Relaxed structures from a DFT study of these cases:
- a Ga dangling bond (backed by three As) with added F near the interface of Al2O3 on In0.5Ga0.5As(110)
- a Ga dangling bond (backed by three As) near the interface of Al2O3 on In0.5Ga0.5As(110)

They can include metastable forms and reference structures, such as a clean host or a free molecule. Learned potentials proposed many of the starting structures, and made any amorphous part.

A periodic cell (Al60As54FGa30H4In24O90, net moment 1 μB), relaxed in r2SCAN:
263
Lattice="11.849 0 0 0 12.4576 0 0.4713 -0.3127 30.4117" pbc="T T T"
As 1.664 4.131 0.096
As 1.639 8.247 0.151
As 7.358 8.269 0.167
As 1.629 12.448 0.293
As 7.816 4.153 0.426
Ga 3.107 6.198 0.451
Ga 9.064 1.908 0.649
Ga 8.895 6.464 0.665
Ga 8.929 10.036 0.725
Ga 2.768 2.102 0.838
Ga 2.741 10.312 0.788
As 7.72 12.288 0.778
H 8.529 12.303 2.06
In 0.228 4.132 2.311
In 0.277 8.241 2.4
In 6.04 8.217 2.443
In 6.101 4.181 2.476
In 0.172 12.371 2.485
As 10.485 2.042 2.621
As 4.459 2.122 2.603
As 4.416 6.178 2.556
As 10.444 6.213 2.554
As 4.409 10.282 2.583
As 10.444 10.259 2.63
In 5.858 12.411 2.684
As 1.696 4.099 4.518
As 1.722 -0.049 4.623
As 7.655 4.1 4.592
Ga 9.006 6.189 4.62
As 1.747 8.26 4.567
As 7.626 8.264 4.555
As 7.611 -0.048 4.663
Ga 9.017 2.021 4.657
Ga 3.063 2.051 4.671
Ga 3.101 6.158 4.66
Ga 3.071 10.323 4.665
Ga 9.011 10.317 4.664
In 11.944 -0.042 6.689
As 10.391 2.079 6.712
In 6.087 4.093 6.704
In 0.19 4.204 6.671
As 4.513 6.175 6.68
As 10.29 6.189 6.708
In 0.194 8.149 6.676
In 6.081 8.254 6.678
As 4.459 10.332 6.714
As 10.396 10.299 6.703
In 6.041 -0.036 6.764
As 4.436 2.048 6.751
F 1.529 6.165 6.836
Ga 2.879 6.167 8.529
As 1.706 -0.046 8.773
As 7.651 -0.04 8.828
Ga 3.083 2 8.848
Ga 9.027 2.024 8.786
As 1.681 4.009 8.833
As 7.633 4.089 8.825
Ga 8.981 6.171 8.793
As 7.639 8.268 8.79
As 1.696 8.354 8.819
Ga 9.022 10.331 8.754
Ga 3.095 10.357 8.782
As 4.368 6.171 10.708
As 4.497 10.344 10.804
As 10.344 10.351 10.841
In 6.068 -0.029 10.922
In 11.976 -0.046 10.868
As 4.451 2.026 10.922
As 10.349 2.025 10.898
In 6.01 4.136 10.897
In 11.969 4.075 10.921
As 10.376 6.178 10.873
In 6.01 8.191 10.85
In 11.964 8.277 10.888
Ga 3.141 6.164 12.828
Ga 8.907 10.341 12.849
As 1.756 -0.087 12.931
Ga 9 6.166 12.948
As 7.601 8.225 12.942
As 1.762 8.251 12.923
Ga 3.159 10.316 12.859
As 7.593 -0.014 13.036
Ga 3.113 2 13.021
Ga 8.977 2.028 12.976
As 1.767 4.095 12.969
As 7.596 4.115 13.006
In 11.851 -0.12 14.871
As 10.263 10.284 14.858
As 4.57 10.388 14.877
As 10.457 2.048 14.983
As 4.375 6.165 14.967
As 10.431 6.172 14.996
In 6.006 8.209 15.041
In 11.953 8.319 14.955
In 6.011 4.091 15.132
In 12.047 4.101 15.056
As 4.453 2.005 15.161
In 6.221 -0.009 15.319
Ga 2.622 6.458 16.688
Ga 3.022 10.317 16.744
As 1.608 -0.083 16.927
Ga 8.919 10.254 16.924
Ga 2.803 2.035 17.024
As 7.926 3.831 16.992
Ga 9.024 6.02 17.014
As 7.572 8.057 17.172
As 1.386 8.489 17.163
Ga 9.609 1.765 17.319
As 1.507 4.266 17.333
As 7.819 -0.025 17.432
H 3.989 10.449 17.99
H 7.169 3.98 18.297
O 3.595 6.634 18.328
O 10.331 9.982 18.283
O 10.824 2.818 18.461
O 3.404 1.441 18.903
O 9.979 5.539 18.863
O 10.472 0.484 19.028
O 4.981 4.055 19.14
Al 11.35 4.436 19.103
Al 10.981 11.338 19.2
Al 2.105 0.134 19.293
Al 3.79 5.273 19.402
Al 3.863 7.837 19.583
Al 7.039 8.43 19.617
O 5.163 9.017 19.577
Al 9.74 9.092 19.72
O 8.047 9.861 19.68
O 0.788 11.174 19.733
O 8.763 7.651 19.882
Al 11.173 1.817 19.968
Al 4.024 2.672 19.998
O 6.265 11.555 20.065
O 2.777 4.073 20.24
O 1.11 1.354 20.279
Al 9.001 6.016 20.259
Al 4.853 10.603 20.328
O 3.196 11.271 20.253
O 5.937 2.285 20.415
Al 6.244 4.003 20.397
O 0.708 5.689 20.415
O 2.297 8.355 20.355
O 7.347 5.376 20.54
O 4.518 6.487 20.529
Al 1.881 10.098 20.538
O 10.947 3.596 20.749
O 11.287 8.534 20.66
Al 6.312 0.662 20.764
O 10.067 10.737 20.758
Al 8.096 11.185 20.763
Al 0.786 7.384 20.899
O 8.045 0.512 21.108
O 6.693 7.934 21.391
Al 1.659 4.601 21.502
Al 5.935 6.307 21.612
O 10.67 1.176 21.689
O 3.55 2.135 21.684
Al 1.86 1.773 21.809
O 5.445 4.485 21.922
O 9.826 5.919 21.879
Al 11.174 9.942 21.971
O 5.24 0.398 22.083
O 4.972 10.171 22.102
Al 9.011 1.391 22.234
O 1.183 9.956 22.155
Al 10.211 4.186 22.254
O 7.755 10.469 22.393
O 1.139 3.188 22.536
Al 6.45 9.241 22.548
O 8.744 3.126 22.609
O 2.621 5.429 22.723
O 0.566 7.069 22.711
O 1.417 0.484 22.969
Al 4.821 1.959 23.007
Al 10.625 7.14 23.009
Al 11.469 0.408 23.064
O 5.195 6.582 23.181
O 10.413 8.869 23.173
Al 4.753 11.589 23.241
Al 4.32 5.016 23.346
O 11.029 11.229 23.298
O 8.935 0.421 23.715
O 11.129 4.373 23.737
Al 1.96 9.653 23.718
O 2.888 8.17 23.827
O 6.449 1.95 23.895
Al 1.959 6.61 23.921
Al 7.951 11.368 23.95
Al 7.594 3.285 24.112
O 4.273 3.405 24.057
O 3.205 10.88 24.14
O 4.089 0.719 24.167
O 6.129 8.728 24.183
O 6.252 11.668 24.192
Al 0.468 2.983 24.321
O 11.18 1.545 24.376
Al 4.522 7.641 24.41
Al 2.345 0.552 24.498
O 6.933 4.748 24.646
O 10.125 6.706 24.632
Al 10.709 10.023 24.596
O 3.591 6.018 24.916
O 0.689 9.665 24.911
O 2.062 2.225 24.969
O 8.854 10.251 24.955
Al 9.501 1.261 25.235
Al 5.996 0.644 25.284
O 8.82 2.904 25.35
Al 11.232 5.326 25.278
O 0.902 6.392 25.395
Al 3.691 2.783 25.594
O 12.093 3.832 25.88
Al 6.549 8.508 25.902
O 2.051 -0.213 26.05
O 7.719 0.45 25.965
Al 3.326 11.017 25.98
O 7.521 7.011 26.07
O 4.816 8.174 26.132
Al 9.271 7.029 26.163
O 5.021 1.8 26.345
Al 6.852 5.307 26.278
O 4.934 11.467 26.311
O 10.767 10.319 26.366
Al 3.776 5.603 26.649
O 2.989 3.981 26.752
O 10.189 5.64 26.77
O 2.518 9.702 26.827
Al 0.649 9.944 26.768
Al 8.98 10.096 26.787
O 10.085 1.405 26.884
O 7.132 9.818 26.928
O 5.373 5.426 27.067
Al 1.178 6.819 27.144
Al 8.985 3.047 27.153
Al 1.322 3.667 27.29
O 9.448 8.369 27.289
O 2.896 6.957 27.434
O 7.734 4.309 27.477
Al 3.732 8.56 27.529
O 12.143 8.276 27.581
Al 7.923 0.337 27.733
Al 5.756 10.734 27.7
Al 1.759 0.308 27.835
O 0.943 1.961 27.823
O 0.734 5.279 27.957
O 0.494 11.448 27.962
O 9.076 11.461 27.982
Al 4.966 1.215 28.093
O 3.4 0.552 28.242
Al 11.086 1.846 28.246
O 6.283 -0.122 28.305
O 8.034 1.991 28.268
O 10.405 3.498 28.316
Al 10.85 5.204 28.36
O 4.733 9.585 28.49
Al 10.663 8.251 28.627
Al 10.723 11.476 28.794
Al 6.951 3.327 28.853
O 5.428 2.579 29.034
O 10.51 6.604 29.357
O 10.698 0.702 29.508
O 10.585 9.808 29.495
H 4.634 5.901 29.701

A periodic cell (Al60As54FGa30H4In24O90, net moment 1 μB), relaxed in r2SCAN:
263
Lattice="11.849 0 0 0 12.4576 0 0.4713 -0.3127 30.4117" pbc="T T T"
As 1.685 4.136 0.081
As 7.349 8.28 0.141
As 1.627 8.258 0.161
As 1.663 0.025 0.267
As 7.811 4.159 0.432
Ga 3.098 6.215 0.453
Ga 9.067 1.913 0.655
Ga 8.878 6.475 0.65
Ga 8.916 10.044 0.713
Ga 2.743 10.325 0.768
As 7.709 12.302 0.788
Ga 2.819 2.129 0.87
H 8.501 12.306 2.08
In 0.22 4.167 2.273
In 0.274 8.245 2.411
In 6.076 8.237 2.434
In 0.162 12.366 2.427
In 6.076 4.149 2.47
As 4.446 6.204 2.543
As 10.429 6.231 2.534
As 10.496 2.056 2.627
As 4.421 10.28 2.559
As 10.432 10.261 2.618
In 5.802 0.005 2.67
As 4.386 2.157 2.721
As 1.675 4.223 4.482
As 1.716 12.322 4.542
As 7.59 -0.048 4.631
Ga 8.974 2.033 4.638
As 7.653 4.139 4.581
Ga 3.131 6.191 4.61
Ga 9.051 6.196 4.63
As 1.733 8.238 4.602
As 7.641 8.26 4.566
Ga 3.085 10.29 4.637
Ga 9.006 10.33 4.657
Ga 2.858 2.062 4.917
F 1.527 2.058 6.536
In 0.182 4.027 6.637
In 0.193 0.055 6.664
As 10.293 2.044 6.714
In 6.091 4.125 6.694
As 4.451 6.181 6.706
As 10.39 6.162 6.71
In 6.057 8.25 6.666
In 11.941 8.27 6.654
As 4.462 10.344 6.696
As 10.39 10.399 6.699
In 6.071 -0.04 6.76
As 4.505 2.055 6.775
As 1.703 8.269 8.739
As 1.725 -0.067 8.797
As 7.644 -0.049 8.847
Ga 3.055 2.046 8.787
Ga 8.99 2.031 8.802
As 7.642 4.123 8.814
As 1.7 4.151 8.796
Ga 3.075 6.192 8.769
Ga 9.031 6.181 8.783
As 7.657 8.262 8.757
Ga 3.086 10.323 8.756
Ga 9.026 10.335 8.751
As 4.464 6.19 10.814
In 6.075 8.244 10.846
In 11.985 8.268 10.844
As 4.486 10.331 10.786
As 10.36 10.343 10.831
In 6.031 -0.018 10.915
In 11.983 -0.048 10.868
As 4.422 2.045 10.903
As 10.372 2.041 10.879
In 6.046 4.096 10.898
In 11.986 4.109 10.89
As 10.377 6.191 10.884
Ga 8.925 10.352 12.844
As 1.766 -0.079 12.932
Ga 3.117 6.171 12.87
As 1.76 8.262 12.901
Ga 3.166 10.321 12.854
As 7.599 -0.006 13.009
Ga 3.13 2.008 13.021
Ga 9 2.033 12.963
As 1.766 4.095 12.959
As 7.615 4.116 13.011
Ga 9.007 6.173 12.958
As 7.622 8.236 12.957
In 11.868 -0.113 14.875
In 11.955 8.327 14.94
As 10.272 10.297 14.856
As 4.581 10.398 14.867
As 10.464 2.048 14.982
As 4.388 6.168 14.979
As 10.44 6.177 15
In 6.011 8.219 15.045
In 6.023 4.09 15.132
In 12.05 4.102 15.052
As 4.463 2.007 15.162
In 6.242 -0.002 15.302
Ga 2.626 6.46 16.692
Ga 3.034 10.325 16.737
As 1.621 -0.078 16.93
Ga 8.927 10.26 16.923
Ga 2.814 2.041 17.027
As 7.935 3.835 16.994
Ga 9.031 6.026 17.018
As 1.396 8.497 17.145
As 7.58 8.064 17.172
Ga 9.617 1.768 17.322
As 1.512 4.27 17.329
As 7.824 -0.02 17.427
H 4.003 10.446 17.982
H 7.171 3.987 18.294
O 3.596 6.64 18.332
O 10.338 9.988 18.282
O 10.833 2.824 18.462
O 3.411 1.449 18.905
O 9.986 5.545 18.864
O 10.478 0.49 19.028
O 4.99 4.063 19.144
Al 11.355 4.442 19.105
Al 10.988 11.345 19.201
Al 2.113 0.141 19.295
Al 3.799 5.282 19.407
Al 3.87 7.845 19.585
Al 7.046 8.438 19.619
O 5.17 9.024 19.579
Al 9.747 9.1 19.721
O 8.054 9.869 19.68
O 0.795 11.181 19.733
O 8.77 7.658 19.881
Al 11.179 1.822 19.971
Al 4.031 2.68 20.001
O 6.273 11.562 20.067
O 2.783 4.081 20.24
O 1.116 1.36 20.28
Al 9.008 6.023 20.261
Al 4.861 10.61 20.332
O 3.203 11.276 20.251
O 5.943 2.292 20.419
Al 6.252 4.009 20.402
O 0.715 5.696 20.416
O 2.303 8.363 20.352
O 7.355 5.383 20.541
O 4.527 6.496 20.531
Al 1.888 10.105 20.54
O 10.952 3.603 20.75
O 11.295 8.541 20.659
Al 6.318 0.668 20.77
O 10.075 10.743 20.759
Al 8.103 11.192 20.764
Al 0.792 7.39 20.901
O 8.051 0.519 21.109
O 6.701 7.942 21.393
Al 1.666 4.608 21.505
Al 5.943 6.315 21.615
O 10.675 1.183 21.691
O 3.555 2.143 21.686
Al 1.865 1.78 21.812
O 5.452 4.494 21.924
O 9.834 5.925 21.881
Al 11.182 9.949 21.972
O 5.24 0.402 22.083
O 4.978 10.177 22.104
Al 9.017 1.399 22.236
O 1.191 9.962 22.157
Al 10.219 4.192 22.257
O 7.762 10.476 22.393
O 1.144 3.196 22.537
O 8.75 3.134 22.611
Al 6.457 9.249 22.55
O 2.629 5.437 22.724
O 0.573 7.075 22.712
O 1.422 0.49 22.971
Al 4.825 1.964 23.009
Al 10.633 7.146 23.011
Al 11.473 0.415 23.067
O 5.202 6.589 23.183
O 10.419 8.874 23.172
Al 4.756 11.595 23.245
O 11.035 11.235 23.298
Al 4.329 5.023 23.35
O 8.943 0.427 23.715
O 11.136 4.379 23.741
Al 1.967 9.659 23.721
O 2.895 8.177 23.828
O 6.456 1.955 23.892
Al 1.967 6.616 23.923
Al 7.959 11.375 23.951
Al 7.598 3.292 24.114
O 4.279 3.411 24.058
O 3.21 10.887 24.144
O 4.093 0.725 24.171
O 6.136 8.736 24.184
O 6.26 11.676 24.189
Al 0.475 2.989 24.326
O 11.185 1.552 24.378
Al 4.529 7.649 24.412
Al 2.348 0.557 24.502
O 6.932 4.752 24.65
O 10.133 6.713 24.634
Al 10.714 10.027 24.596
O 3.599 6.024 24.919
O 0.693 9.668 24.911
O 2.069 2.232 24.971
O 8.859 10.255 24.955
Al 9.507 1.268 25.237
Al 6.004 0.649 25.284
Al 11.241 5.332 25.282
O 8.825 2.911 25.351
O 0.909 6.399 25.397
Al 3.698 2.788 25.596
O 12.102 3.839 25.885
Al 6.557 8.515 25.903
O 7.728 0.456 25.963
Al 3.331 11.03 25.987
O 2.048 -0.21 26.052
O 7.527 7.016 26.07
O 4.824 8.181 26.133
Al 9.278 7.034 26.164
O 5.036 1.81 26.342
Al 6.857 5.314 26.282
O 4.944 11.47 26.306
O 10.772 10.326 26.365
Al 3.783 5.61 26.652
O 2.997 3.987 26.754
O 10.195 5.644 26.77
O 2.524 9.709 26.827
Al 0.654 9.952 26.768
Al 8.986 10.102 26.787
O 10.09 1.412 26.887
O 7.138 9.823 26.93
O 5.379 5.437 27.073
Al 1.184 6.827 27.146
Al 8.991 3.055 27.156
Al 1.331 3.672 27.298
O 9.454 8.375 27.289
O 2.903 6.965 27.438
O 7.741 4.317 27.479
Al 3.74 8.568 27.527
O 12.148 8.284 27.582
Al 7.931 0.344 27.732
Al 5.762 10.742 27.7
O 0.949 1.965 27.828
Al 1.765 0.31 27.852
O 0.74 5.287 27.959
O 0.497 11.449 27.965
O 9.081 11.467 27.982
Al 4.977 1.224 28.09
O 3.415 0.551 28.216
Al 11.091 1.851 28.249
O 6.292 -0.115 28.303
O 8.038 1.998 28.267
O 10.411 3.504 28.32
Al 10.856 5.21 28.361
O 4.736 9.594 28.49
Al 10.668 8.257 28.627
Al 10.727 11.481 28.794
Al 6.956 3.334 28.854
O 5.431 2.589 29.031
O 10.512 6.61 29.355
O 10.702 0.706 29.51
O 10.586 9.815 29.495
H 4.642 5.935 29.719

A periodic cell (Al60As54FGa30H4In24O90, net moment 1 μB), relaxed in r2SCAN:
263
Lattice="11.849 0 0 0 12.4576 0 0.4713 -0.3127 30.4117" pbc="T T T"
As 1.626 4.12 0.107
As 7.347 8.283 0.149
As 1.605 8.232 0.163
As 1.603 12.424 0.29
As 7.818 4.178 0.43
Ga 3.069 6.184 0.46
Ga 9.062 1.935 0.646
Ga 8.889 6.49 0.658
Ga 8.916 10.06 0.707
Ga 2.726 2.083 0.834
Ga 2.711 10.293 0.812
As 7.712 12.308 0.775
H 8.51 12.318 2.063
In 0.196 4.116 2.327
In 0.254 8.213 2.42
In 6.031 8.194 2.434
In 6.093 4.15 2.481
As 10.421 6.193 2.548
In 0.135 12.342 2.478
As 10.462 2.02 2.637
As 4.43 2.099 2.58
As 4.405 6.145 2.554
As 4.379 10.24 2.601
As 10.415 10.227 2.628
In 5.82 12.381 2.675
As 1.659 4.076 4.545
As 7.631 4.061 4.609
Ga 3.093 6.112 4.637
Ga 9.003 6.143 4.62
As 1.714 8.18 4.601
As 7.598 8.193 4.558
Ga 8.956 10.265 4.642
As 1.697 12.358 4.599
Ga 3.036 2.014 4.655
Ga 8.973 1.975 4.664
Ga 3.038 10.268 4.691
As 7.572 12.356 4.656
In 11.923 4.035 6.645
As 10.328 1.945 6.742
As 4.388 1.964 6.717
In 6.014 4.021 6.695
As 4.421 6.096 6.709
As 10.327 6.107 6.703
In 6.024 8.165 6.666
In 11.927 8.178 6.652
As 4.428 10.242 6.727
As 10.325 10.255 6.69
In 11.932 12.327 6.671
In 5.986 12.349 6.752
As 1.64 4.028 8.744
Ga 3.014 6.077 8.745
As 1.653 8.152 8.75
As 1.669 12.273 8.744
Ga 2.99 1.935 8.801
Ga 8.939 1.927 8.829
As 7.602 4.011 8.788
Ga 8.972 6.085 8.795
As 7.606 8.155 8.761
Ga 3.026 10.216 8.771
Ga 8.969 10.233 8.765
As 7.596 12.3 8.813
As 4.451 1.909 10.802
As 4.408 6.04 10.797
In 5.997 8.117 10.836
In 11.88 8.136 10.821
As 4.413 10.198 10.84
As 10.318 10.252 10.821
In 11.973 -0.098 10.872
As 10.234 1.897 10.936
In 11.957 3.899 10.895
In 6.021 3.98 10.884
As 10.326 6.017 10.869
In 5.997 12.284 10.893
F 1.469 1.899 11.017
Ga 2.787 1.9 12.613
Ga 8.857 10.225 12.81
Ga 8.912 6.006 12.908
Ga 3.1 6.06 12.875
As 1.705 8.098 12.855
As 7.567 8.098 12.944
Ga 3.11 10.133 12.937
Ga 8.868 1.88 13.002
As 1.678 4.071 13.006
As 1.716 12.142 12.971
As 7.515 3.963 13.053
As 7.483 12.279 13.056
In 11.817 8.076 14.798
As 10.261 10.147 14.788
In 11.874 12.183 14.925
As 4.304 1.902 15.048
As 10.427 1.864 15.03
As 4.373 6.037 14.99
As 10.304 5.961 14.959
In 12 3.969 15.107
In 6.02 8.061 15.069
As 4.431 10.132 15.052
In 5.939 3.9 15.19
In 5.943 -0.14 15.252
Ga 2.571 6.323 16.65
Ga 2.696 9.914 16.785
Ga 8.984 10.056 16.859
Ga 2.848 1.948 17.009
As 1.644 12.21 17.006
As 7.911 -0.175 17.083
As 7.925 3.702 17.07
Ga 9.025 5.913 17.059
As 1.041 8.144 17.093
As 7.592 7.95 17.207
As 1.515 4.157 17.347
Ga 9.701 1.788 17.411
O 3.572 6.695 18.24
H 3.462 9.493 18.215
O 10.389 10.036 18.254
H 7.249 3.789 18.429
O 10.873 2.892 18.5
O 3.441 1.492 18.917
O 9.996 5.573 18.872
O 10.472 0.565 18.983
O 5.002 4.157 19.106
Al 11.406 4.517 19.143
Al 11.051 11.416 19.134
Al 2.158 0.188 19.323
Al 3.841 5.414 19.39
Al 3.888 8.046 19.353
Al 7.098 8.523 19.62
O 5.298 9.15 19.551
O 8.102 9.967 19.639
Al 9.802 9.182 19.713
O 0.814 11.248 19.803
O 8.828 7.75 19.891
Al 11.212 1.89 19.986
Al 4.046 2.781 19.97
O 6.324 11.703 19.977
O 2.823 4.194 20.224
O 3.271 11.313 20.193
O 1.144 1.422 20.278
Al 9.027 6.108 20.258
O 2.316 8.415 20.298
Al 4.952 10.703 20.333
O 5.969 2.39 20.413
Al 6.273 4.112 20.353
O 0.711 5.749 20.392
O 4.579 6.69 20.404
O 7.373 5.482 20.509
Al 1.947 10.149 20.528
O 11.339 8.624 20.647
O 10.117 10.831 20.727
Al 6.355 0.768 20.765
O 10.986 3.662 20.774
Al 8.179 11.274 20.75
Al 0.829 7.458 20.858
O 8.095 0.609 21.08
O 6.766 8.031 21.391
Al 1.694 4.687 21.489
Al 5.929 6.44 21.547
O 10.703 1.233 21.672
O 3.585 2.222 21.659
Al 1.9 1.858 21.804
O 5.435 4.62 21.852
O 9.857 6.001 21.874
Al 11.241 10.032 21.943
O 5.271 0.468 22.06
O 1.251 10.026 22.149
O 5.041 10.266 22.089
Al 9.05 1.479 22.227
Al 10.239 4.275 22.258
O 7.802 10.571 22.372
O 1.182 3.273 22.527
Al 6.511 9.326 22.545
O 8.778 3.208 22.607
O 2.657 5.518 22.703
O 0.607 7.139 22.682
O 1.46 0.565 22.959
Al 4.851 2.036 22.985
Al 10.67 7.227 22.991
Al 11.512 0.486 23.053
O 5.21 6.689 23.132
O 10.462 8.956 23.143
Al 4.79 11.668 23.235
Al 4.361 5.108 23.314
O 11.078 11.308 23.278
O 8.975 0.504 23.702
O 11.167 4.455 23.732
Al 2.005 9.728 23.715
O 2.925 8.247 23.826
O 6.482 2.025 23.872
Al 1.995 6.691 23.903
Al 7.991 11.456 23.945
O 4.313 3.49 24.025
O 4.122 0.796 24.143
Al 7.622 3.363 24.106
O 3.254 10.951 24.132
O 6.176 8.809 24.174
O 6.29 11.75 24.179
Al 0.506 3.067 24.31
O 11.217 1.629 24.357
Al 4.562 7.721 24.391
Al 2.383 0.636 24.491
O 6.943 4.818 24.638
O 10.174 6.796 24.619
Al 10.747 10.097 24.573
O 3.644 6.091 24.898
O 0.727 9.743 24.898
O 8.89 10.326 24.935
O 2.103 2.31 24.954
Al 9.541 1.344 25.224
Al 6.028 0.719 25.274
O 8.851 2.983 25.34
Al 11.276 5.409 25.269
O 0.948 6.469 25.384
Al 3.731 2.876 25.571
O 7.753 0.524 25.947
O 12.133 3.91 25.87
Al 6.59 8.58 25.891
O 2.091 -0.134 26.038
Al 3.362 11.093 25.971
O 7.561 7.082 26.053
O 4.855 8.251 26.113
Al 9.312 7.104 26.15
O 5.044 1.873 26.325
Al 6.885 5.384 26.272
O 10.799 10.384 26.343
O 4.97 11.549 26.299
Al 3.816 5.683 26.634
O 3.025 4.062 26.738
O 10.23 5.714 26.755
O 2.551 9.778 26.815
Al 0.678 10.013 26.755
Al 9.018 10.167 26.77
O 10.122 1.483 26.872
O 7.169 9.893 26.913
Al 9.02 3.123 27.145
O 5.41 5.513 27.067
Al 1.216 6.892 27.138
Al 1.358 3.735 27.281
O 9.481 8.441 27.28
O 2.935 7.035 27.421
O 7.769 4.385 27.467
Al 3.771 8.635 27.506
O 12.175 8.347 27.57
Al 7.956 0.408 27.717
Al 5.793 10.807 27.687
Al 1.787 0.375 27.826
O 0.971 2.026 27.808
O 0.773 5.35 27.949
O 0.516 11.517 27.942
O 9.111 11.533 27.965
Al 4.989 1.286 28.078
Al 11.115 1.916 28.245
O 8.065 2.062 28.248
O 6.316 -0.047 28.289
O 3.424 0.618 28.25
O 10.436 3.571 28.308
Al 10.887 5.275 28.349
O 4.77 9.654 28.469
Al 10.695 8.313 28.621
Al 6.978 3.394 28.837
Al 10.751 11.538 28.794
O 5.451 2.658 28.999
O 10.53 6.667 29.347
O 10.714 0.767 29.501
O 10.599 9.869 29.488
H 4.605 5.883 29.719
